Relaxed structures from a DFT study of C on Si's site at the 90° Shockley partial in Si (Fd-3m)

They can include metastable forms and reference structures, such as a clean host or a free molecule. Learned potentials proposed many of the starting structures, and made any amorphous part.

The host after the guest has left (Si576), relaxed in r2SCAN:
576
Lattice="18.8433 -18.9121 -0.0004 21.0148 18.9121 -0.0003 0 0 15.3992" pbc="T T T"
Si 23.082 -12.991 0.045
Si 18.671 -12.2 0.042
Si 25.254 -12.157 0.035
Si 11.93 -9.847 0.036
Si 14.169 -9.046 0.002
Si 9.705 -5.785 0.049
Si 26.255 9.06 0.002
Si 21.785 9.852 -0.001
Si 28.494 9.86 0.036
Si 15.168 12.169 0.037
Si 21.752 12.213 0.043
Si 17.341 13.003 0.047
Si 21.005 -16.151 0.107
Si 16.554 -15.347 0.098
Si 16.455 -12.987 0.052
Si 7.474 -6.653 0.055
Si 9.695 -3.369 0.069
Si 31.776 -2.885 0.13
Si 5.065 -2.747 0.112
Si 35.357 2.759 0.113
Si 8.646 2.898 0.128
Si 30.729 3.382 0.07
Si 4.338 3.569 0.104
Si 30.718 5.798 0.05
Si 32.949 6.666 0.055
Si 23.967 13 0.052
Si 17.24 15.355 0.106
Si 23.868 15.36 0.098
Si 19.417 16.163 0.108
Si 37.943 -0.392 0.2
Si 2.479 0.404 0.2
Si 4.736 -0.391 0.265
Si 35.686 0.404 0.266
Si 31.334 -0.607 0.537
Si 9.089 0.62 0.534
Si 29.064 -0.616 1.426
Si 11.36 0.629 1.422
Si 15.745 -0.395 1.687
Si 22.416 -0.384 1.749
Si 18.007 0.396 1.748
Si 24.679 0.407 1.687
Si 26.37 -5.922 1.84
Si 26.433 -3.584 1.8
Si 13.149 -3.472 1.822
Si 19.902 -3.539 1.822
Si 28.648 -2.898 1.784
Si 15.45 -2.74 1.815
Si 22.138 -2.733 1.811
Si 18.286 2.746 1.811
Si 24.974 2.752 1.817
Si 11.776 2.911 1.782
Si 27.275 3.485 1.823
Si 13.991 3.596 1.799
Si 20.522 3.552 1.823
Si 14.053 5.935 1.84
Si 15.294 -9.836 1.931
Si 21.947 -9.843 1.916
Si 28.52 -9.797 1.862
Si 17.526 -9.053 1.918
Si 24.143 -9.036 1.905
Si 30.738 -6.787 1.859
Si 17.56 -6.69 1.874
Si 24.165 -6.692 1.863
Si 13.085 -5.852 1.879
Si 19.793 -5.898 1.864
Si 20.631 5.911 1.865
Si 27.339 5.865 1.88
Si 16.259 6.704 1.863
Si 22.864 6.702 1.875
Si 9.685 6.799 1.857
Si 16.28 9.048 1.906
Si 22.897 9.065 1.918
Si 11.903 9.809 1.862
Si 25.129 9.849 1.932
Si 18.476 9.855 1.918
Si 17.693 -16.141 2.03
Si 19.89 -15.348 2.023
Si 13.091 -13.014 1.986
Si 19.785 -12.992 1.973
Si 15.318 -12.207 1.971
Si 21.983 -12.197 1.964
Si 10.814 -9.023 1.961
Si 10.827 -6.618 1.962
Si 32.917 -5.981 1.968
Si 6.317 -5.884 1.985
Si 32.856 -3.65 2.042
Si 6.243 -3.512 2.024
Si 34.985 -2.757 2.041
Si 8.464 -2.647 2.031
Si 31.958 2.66 2.032
Si 5.437 2.77 2.039
Si 34.179 3.525 2.025
Si 7.566 3.661 2.041
Si 7.507 5.993 1.966
Si 29.596 6.631 1.963
Si 29.61 9.036 1.961
Si 18.44 12.209 1.965
Si 25.105 12.22 1.971
Si 20.637 13.004 1.974
Si 20.532 15.36 2.024
Si 22.729 16.153 2.03
Si 1.408 -0.399 2.118
Si 39.014 0.411 2.118
Si 34.619 -0.41 2.216
Si 5.804 0.423 2.213
Si 8.084 -0.31 2.393
Si 32.339 0.323 2.396
Si 12.374 -0.303 3.417
Si 28.048 0.317 3.42
Si 25.754 -0.394 3.588
Si 14.668 0.406 3.587
Si 29.651 -3.747 3.734
Si 16.553 -3.537 3.746
Si 23.204 -3.528 3.74
Si 18.814 -2.749 3.743
Si 25.426 -2.737 3.716
Si 12.024 -2.645 3.739
Si 19.084 -0.398 3.679
Si 21.34 0.41 3.68
Si 14.998 2.75 3.715
Si 28.399 2.659 3.741
Si 21.61 2.762 3.744
Si 17.22 3.54 3.739
Si 23.871 3.55 3.748
Si 10.773 3.758 3.733
Si 18.638 -9.84 3.848
Si 25.225 -9.824 3.834
Si 20.853 -9.047 3.836
Si 27.422 -9.048 3.789
Si 14.198 -6.665 3.808
Si 20.885 -6.688 3.793
Si 27.425 -6.728 3.769
Si 29.645 -6.052 3.772
Si 16.453 -5.9 3.794
Si 23.099 -5.884 3.783
Si 17.324 5.897 3.783
Si 23.971 5.913 3.795
Si 10.779 6.064 3.77
Si 12.998 6.74 3.769
Si 19.538 6.701 3.794
Si 26.226 6.678 3.81
Si 13.001 9.061 3.79
Si 19.57 9.059 3.837
Si 15.198 9.836 3.836
Si 21.785 9.853 3.849
Si 16.554 -15.347 3.947
Si 16.455 -12.987 3.902
Si 23.082 -12.991 3.895
Si 18.671 -12.2 3.892
Si 25.254 -12.157 3.885
Si 11.93 -9.846 3.885
Si 14.169 -9.046 3.851
Si 7.474 -6.653 3.905
Si 9.705 -5.785 3.899
Si 9.695 -3.369 3.919
Si 30.729 3.383 3.921
Si 30.718 5.799 3.9
Si 32.949 6.667 3.905
Si 26.255 9.059 3.852
Si 28.494 9.86 3.885
Si 15.168 12.169 3.888
Si 21.752 12.213 3.893
Si 17.341 13.003 3.897
Si 23.968 13 3.902
Si 23.869 15.36 3.947
Si 21.005 -16.151 3.956
Si 31.777 -2.886 3.98
Si 5.065 -2.747 3.962
Si 2.479 0.404 4.049
Si 35.357 2.759 3.963
Si 8.646 2.898 3.978
Si 4.338 3.569 3.954
Si 17.24 15.355 3.955
Si 19.417 16.163 3.957
Si 4.737 -0.391 4.114
Si 37.943 -0.391 4.05
Si 35.686 0.404 4.117
Si 31.335 -0.607 4.387
Si 9.089 0.62 4.384
Si 29.064 -0.616 5.273
Si 11.36 0.629 5.271
Si 15.745 -0.394 5.536
Si 24.678 0.407 5.538
Si 26.433 -3.584 5.65
Si 28.648 -2.898 5.632
Si 22.416 -0.384 5.599
Si 18.007 0.396 5.598
Si 11.776 2.911 5.631
Si 13.991 3.596 5.648
Si 28.519 -9.797 5.712
Si 30.738 -6.787 5.709
Si 17.56 -6.69 5.724
Si 24.165 -6.692 5.712
Si 13.085 -5.852 5.729
Si 19.793 -5.898 5.714
Si 26.371 -5.922 5.689
Si 13.149 -3.471 5.672
Si 19.902 -3.539 5.672
Si 15.45 -2.74 5.665
Si 22.138 -2.733 5.661
Si 18.286 2.746 5.661
Si 24.974 2.753 5.667
Si 27.275 3.485 5.674
Si 20.522 3.552 5.673
Si 14.053 5.935 5.689
Si 20.631 5.911 5.714
Si 27.338 5.866 5.731
Si 16.259 6.704 5.712
Si 22.864 6.702 5.725
Si 9.685 6.799 5.707
Si 11.903 9.809 5.713
Si 13.091 -13.015 5.836
Si 19.785 -12.992 5.823
Si 15.318 -12.207 5.821
Si 21.983 -12.197 5.813
Si 15.294 -9.836 5.781
Si 21.947 -9.842 5.766
Si 17.526 -9.053 5.767
Si 10.814 -9.023 5.811
Si 24.143 -9.036 5.754
Si 10.827 -6.618 5.812
Si 32.916 -5.98 5.818
Si 6.317 -5.884 5.835
Si 7.507 5.993 5.816
Si 29.597 6.631 5.813
Si 16.281 9.048 5.756
Si 29.61 9.036 5.811
Si 22.897 9.065 5.768
Si 25.129 9.849 5.781
Si 18.476 9.855 5.767
Si 18.44 12.209 5.815
Si 25.105 12.22 5.821
Si 20.638 13.004 5.824
Si 17.693 -16.141 5.88
Si 19.89 -15.348 5.873
Si 32.857 -3.649 5.892
Si 6.243 -3.512 5.874
Si 34.986 -2.757 5.891
Si 8.464 -2.647 5.881
Si 31.959 2.66 5.882
Si 5.437 2.77 5.889
Si 34.18 3.525 5.874
Si 7.566 3.661 5.89
Si 20.532 15.36 5.874
Si 22.729 16.153 5.88
Si 1.408 -0.398 5.968
Si 39.015 0.411 5.968
Si 34.619 -0.41 6.066
Si 5.803 0.423 6.063
Si 8.084 -0.31 6.243
Si 32.338 0.322 6.246
Si 12.374 -0.303 7.266
Si 28.05 0.315 7.269
Si 25.755 -0.394 7.437
Si 14.669 0.407 7.436
Si 19.084 -0.398 7.529
Si 21.339 0.411 7.53
Si 27.422 -9.048 7.639
Si 20.885 -6.688 7.643
Si 27.425 -6.728 7.619
Si 29.644 -6.051 7.622
Si 16.453 -5.9 7.643
Si 23.1 -5.885 7.632
Si 29.65 -3.745 7.584
Si 16.552 -3.537 7.596
Si 23.204 -3.528 7.59
Si 18.814 -2.749 7.593
Si 25.426 -2.737 7.566
Si 12.025 -2.645 7.589
Si 28.399 2.657 7.59
Si 14.998 2.75 7.565
Si 21.61 2.762 7.594
Si 17.22 3.54 7.589
Si 23.871 3.55 7.598
Si 10.772 3.758 7.582
Si 17.324 5.897 7.632
Si 23.971 5.913 7.645
Si 10.779 6.063 7.62
Si 12.998 6.74 7.619
Si 19.538 6.701 7.644
Si 13.001 9.06 7.639
Si 23.082 -12.991 7.745
Si 18.671 -12.2 7.742
Si 25.254 -12.157 7.735
Si 11.93 -9.846 7.735
Si 18.638 -9.84 7.697
Si 25.225 -9.823 7.684
Si 14.169 -9.046 7.701
Si 20.853 -9.047 7.686
Si 14.198 -6.665 7.658
Si 9.705 -5.785 7.749
Si 30.718 5.799 7.75
Si 26.225 6.679 7.66
Si 19.57 9.059 7.687
Si 26.255 9.06 7.702
Si 15.198 9.835 7.685
Si 21.785 9.853 7.698
Si 28.494 9.86 7.735
Si 15.168 12.169 7.737
Si 21.752 12.213 7.743
Si 17.341 13.003 7.747
Si 21.005 -16.151 7.806
Si 16.554 -15.347 7.797
Si 16.455 -12.987 7.752
Si 7.474 -6.653 7.754
Si 9.695 -3.369 7.769
Si 31.777 -2.885 7.83
Si 5.065 -2.747 7.812
Si 35.357 2.76 7.813
Si 8.646 2.898 7.828
Si 30.729 3.382 7.77
Si 4.338 3.569 7.803
Si 32.949 6.667 7.755
Si 23.968 13 7.752
Si 17.241 15.355 7.805
Si 23.868 15.36 7.797
Si 19.417 16.163 7.807
Si 37.944 -0.392 7.899
Si 2.479 0.404 7.899
Si 4.737 -0.391 7.964
Si 35.686 0.404 7.966
Si 31.334 -0.607 8.237
Si 9.089 0.62 8.233
Si 29.063 -0.616 9.125
Si 11.36 0.629 9.121
Si 15.745 -0.395 9.386
Si 22.416 -0.384 9.448
Si 18.007 0.396 9.448
Si 24.679 0.407 9.387
Si 26.37 -5.923 9.539
Si 26.433 -3.584 9.5
Si 13.149 -3.472 9.522
Si 19.901 -3.539 9.522
Si 28.648 -2.898 9.483
Si 15.45 -2.74 9.515
Si 22.138 -2.733 9.511
Si 18.286 2.746 9.511
Si 24.974 2.752 9.516
Si 11.776 2.911 9.481
Si 27.275 3.484 9.523
Si 13.99 3.596 9.498
Si 20.522 3.552 9.523
Si 14.053 5.935 9.539
Si 15.294 -9.836 9.631
Si 21.946 -9.843 9.616
Si 28.52 -9.797 9.561
Si 17.526 -9.053 9.617
Si 24.142 -9.036 9.604
Si 30.738 -6.787 9.558
Si 17.56 -6.69 9.573
Si 24.165 -6.692 9.562
Si 13.085 -5.852 9.579
Si 19.793 -5.898 9.563
Si 20.63 5.911 9.564
Si 27.339 5.865 9.58
Si 16.258 6.704 9.562
Si 22.864 6.702 9.575
Si 9.685 6.799 9.557
Si 16.28 9.048 9.605
Si 22.897 9.065 9.618
Si 11.903 9.809 9.562
Si 25.129 9.849 9.631
Si 18.476 9.855 9.617
Si 17.693 -16.141 9.73
Si 19.89 -15.348 9.723
Si 13.091 -13.015 9.686
Si 19.785 -12.992 9.673
Si 15.318 -12.207 9.671
Si 21.983 -12.197 9.663
Si 10.814 -9.023 9.661
Si 10.827 -6.618 9.662
Si 32.916 -5.981 9.668
Si 6.317 -5.885 9.685
Si 32.857 -3.649 9.742
Si 6.243 -3.512 9.724
Si 34.986 -2.757 9.74
Si 8.464 -2.647 9.73
Si 31.958 2.66 9.732
Si 5.436 2.769 9.739
Si 34.179 3.525 9.724
Si 7.566 3.661 9.74
Si 7.506 5.993 9.666
Si 29.596 6.631 9.662
Si 29.609 9.036 9.661
Si 18.44 12.209 9.665
Si 25.105 12.22 9.671
Si 20.637 13.004 9.674
Si 20.532 15.36 9.724
Si 22.729 16.153 9.73
Si 1.408 -0.399 9.818
Si 39.014 0.411 9.818
Si 34.62 -0.41 9.915
Si 5.804 0.423 9.913
Si 8.084 -0.31 10.093
Si 32.339 0.323 10.096
Si 12.374 -0.303 11.116
Si 28.049 0.316 11.119
Si 25.754 -0.394 11.288
Si 14.668 0.406 11.286
Si 29.651 -3.747 11.433
Si 16.552 -3.537 11.446
Si 23.203 -3.528 11.44
Si 18.814 -2.749 11.443
Si 25.426 -2.738 11.416
Si 12.024 -2.645 11.439
Si 19.084 -0.398 11.379
Si 21.34 0.41 11.38
Si 14.998 2.75 11.415
Si 28.399 2.658 11.44
Si 21.61 2.761 11.444
Si 17.22 3.54 11.439
Si 23.871 3.55 11.447
Si 10.773 3.758 11.432
Si 18.638 -9.84 11.547
Si 25.225 -9.824 11.534
Si 20.853 -9.047 11.536
Si 27.422 -9.049 11.488
Si 14.198 -6.665 11.508
Si 20.885 -6.688 11.493
Si 27.425 -6.728 11.469
Si 29.644 -6.052 11.472
Si 16.453 -5.9 11.493
Si 23.099 -5.885 11.482
Si 17.324 5.897 11.482
Si 23.971 5.913 11.494
Si 10.779 6.063 11.47
Si 12.998 6.74 11.469
Si 19.538 6.701 11.494
Si 26.226 6.678 11.51
Si 13.001 9.06 11.489
Si 19.57 9.059 11.537
Si 15.198 9.835 11.535
Si 21.785 9.852 11.548
Si 16.554 -15.347 11.647
Si 16.455 -12.987 11.601
Si 23.082 -12.991 11.594
Si 18.67 -12.2 11.592
Si 25.254 -12.157 11.585
Si 11.93 -9.847 11.585
Si 14.169 -9.046 11.551
Si 7.474 -6.653 11.604
Si 9.705 -5.785 11.599
Si 9.694 -3.369 11.619
Si 30.728 3.383 11.62
Si 30.718 5.799 11.6
Si 32.949 6.666 11.604
Si 26.255 9.059 11.552
Si 28.494 9.86 11.585
Si 15.168 12.169 11.587
Si 21.752 12.213 11.593
Si 17.34 13.003 11.597
Si 23.967 13 11.601
Si 23.868 15.36 11.647
Si 21.005 -16.151 11.656
Si 31.776 -2.886 11.679
Si 5.065 -2.747 11.662
Si 2.479 0.404 11.749
Si 35.358 2.759 11.662
Si 8.646 2.898 11.677
Si 4.338 3.569 11.653
Si 17.24 15.355 11.655
Si 19.417 16.163 11.657
Si 4.736 -0.391 11.814
Si 37.943 -0.392 11.75
Si 35.686 0.404 11.817
Si 31.334 -0.608 12.085
Si 9.089 0.62 12.083
Si 29.064 -0.617 12.973
Si 11.359 0.629 12.971
Si 15.745 -0.395 13.236
Si 24.678 0.407 13.238
Si 26.433 -3.584 13.349
Si 28.647 -2.899 13.332
Si 22.416 -0.384 13.299
Si 18.007 0.396 13.297
Si 11.776 2.911 13.331
Si 13.991 3.596 13.348
Si 28.52 -9.797 13.411
Si 30.737 -6.787 13.409
Si 17.56 -6.69 13.423
Si 24.165 -6.692 13.412
Si 13.085 -5.852 13.428
Si 19.793 -5.898 13.413
Si 26.37 -5.923 13.389
Si 13.149 -3.472 13.372
Si 19.901 -3.539 13.372
Si 15.45 -2.74 13.365
Si 22.137 -2.733 13.361
Si 18.286 2.746 13.36
Si 24.974 2.752 13.366
Si 27.275 3.485 13.374
Si 20.522 3.552 13.373
Si 14.053 5.935 13.389
Si 20.63 5.911 13.414
Si 27.339 5.865 13.43
Si 16.258 6.704 13.412
Si 22.864 6.702 13.424
Si 9.685 6.799 13.407
Si 11.903 9.809 13.412
Si 13.091 -13.015 13.535
Si 19.785 -12.992 13.523
Si 15.318 -12.207 13.52
Si 21.983 -12.197 13.513
Si 15.294 -9.836 13.48
Si 21.947 -9.843 13.466
Si 17.526 -9.053 13.467
Si 10.814 -9.023 13.511
Si 24.142 -9.036 13.454
Si 10.827 -6.618 13.511
Si 32.916 -5.981 13.518
Si 6.317 -5.885 13.535
Si 7.506 5.993 13.516
Si 29.596 6.631 13.512
Si 16.281 9.048 13.455
Si 29.609 9.036 13.511
Si 22.897 9.065 13.468
Si 25.129 9.849 13.481
Si 18.476 9.855 13.467
Si 18.44 12.209 13.515
Si 25.105 12.22 13.52
Si 20.637 13.004 13.524
Si 17.693 -16.141 13.58
Si 19.89 -15.348 13.573
Si 32.857 -3.649 13.592
Si 6.243 -3.512 13.573
Si 34.986 -2.757 13.59
Si 8.464 -2.647 13.58
Si 31.958 2.66 13.581
Si 5.437 2.769 13.589
Si 34.18 3.525 13.574
Si 7.566 3.661 13.59
Si 20.532 15.36 13.574
Si 22.729 16.153 13.58
Si 1.408 -0.399 13.668
Si 39.014 0.411 13.668
Si 34.618 -0.41 13.765
Si 5.803 0.423 13.763
Si 8.084 -0.31 13.943
Si 32.338 0.322 13.946
Si 12.374 -0.303 14.966
Si 28.05 0.315 14.969
Si 25.755 -0.394 15.137
Si 14.669 0.407 15.136
Si 19.083 -0.398 15.229
Si 21.339 0.41 15.23
Si 27.422 -9.048 15.338
Si 20.885 -6.688 15.343
Si 27.425 -6.728 15.319
Si 29.644 -6.051 15.322
Si 16.453 -5.9 15.343
Si 23.1 -5.885 15.332
Si 29.65 -3.746 15.283
Si 16.552 -3.537 15.296
Si 23.204 -3.528 15.289
Si 18.814 -2.749 15.293
Si 25.426 -2.737 15.266
Si 12.024 -2.645 15.289
Si 28.399 2.657 15.29
Si 14.998 2.75 15.265
Si 21.61 2.762 15.294
Si 17.22 3.54 15.289
Si 23.871 3.55 15.297
Si 10.772 3.758 15.282
Si 17.324 5.897 15.332
Si 23.971 5.913 15.344
Si 10.779 6.063 15.32
Si 12.998 6.74 15.318
Si 19.538 6.701 15.344
Si 13.001 9.06 15.339
Si 18.638 -9.84 15.397
Si 25.225 -9.823 15.384
Si 20.853 -9.047 15.386
Si 14.198 -6.665 15.358
Si 26.225 6.679 15.359
Si 19.57 9.059 15.387
Si 15.198 9.835 15.385
